Relaxed structures from a DFT study of gaseous Co(NMe2)2; name: bis(dimethylamido)cobalt

They can include metastable forms and fragments. An ion may have rearranged or come apart. Learned potentials proposed many of the starting structures.

The neutral form of Co(NMe2)2 (4 C, 1 Co, 12 H and 2 N atoms, quartet), relaxed in ωB97X-D3(BJ):
19
pbc="F F F"
Co 0 0 0.001
C -0.353 -1.857 -2.191
N -0.118 -1.644 -0.78
C 0.011 -2.893 -0.062
H -0.449 -0.896 -2.724
H 0.475 -2.419 -2.671
H -1.283 -2.433 -2.377
H -0.903 -3.517 -0.145
H 0.191 -2.715 1.012
H 0.855 -3.506 -0.441
C 0.351 1.857 2.192
N 0.118 1.643 0.78
C -0.009 2.892 0.061
H 0.444 0.897 2.726
H -0.476 2.423 2.669
H 1.282 2.431 2.378
H 0.904 3.517 0.147
H -0.185 2.713 -1.013
H -0.855 3.505 0.436

The cation of Co(NMe2)2 (4 C, 1 Co, 12 H and 2 N atoms, charge +1, quintet), relaxed in ωB97X-D3(BJ):
19
pbc="F F F"
Co 0 0 0.001
C -1.146 -2.016 -1.748
N -0.114 -1.662 -0.792
C 0.82 -2.738 -0.52
H -1.829 -1.173 -1.924
H -0.689 -2.314 -2.708
H -1.729 -2.878 -1.376
H 0.283 -3.616 -0.12
H 1.584 -2.426 0.207
H 1.322 -3.051 -1.453
C -0.551 1.995 2.039
N 0.115 1.661 0.794
C 0.877 2.759 0.229
H -1.117 1.137 2.43
H -1.245 2.84 1.884
H 0.191 2.308 2.795
H 1.651 3.091 0.943
H 1.363 2.463 -0.712
H 0.214 3.62 0.033

The anion of Co(NMe2)2 (4 C, 1 Co, 12 H and 2 N atoms, charge -1, triplet), relaxed in ωB97X-D3(BJ):
19
pbc="F F F"
Co 0 -0.001 0.002
C -0.358 -1.918 -2.197
N -0.123 -1.69 -0.8
C 0.001 -2.938 -0.105
H -0.457 -0.965 -2.743
H 0.467 -2.494 -2.692
H -1.292 -2.506 -2.394
H -0.915 -3.579 -0.187
H 0.184 -2.775 0.971
H 0.844 -3.571 -0.487
C 0.358 1.92 2.197
N 0.123 1.689 0.801
C -0.001 2.936 0.104
H 0.458 0.967 2.744
H -0.468 2.494 2.692
H 1.291 2.51 2.394
H 0.915 3.577 0.184
H -0.185 2.772 -0.972
H -0.843 3.57 0.486
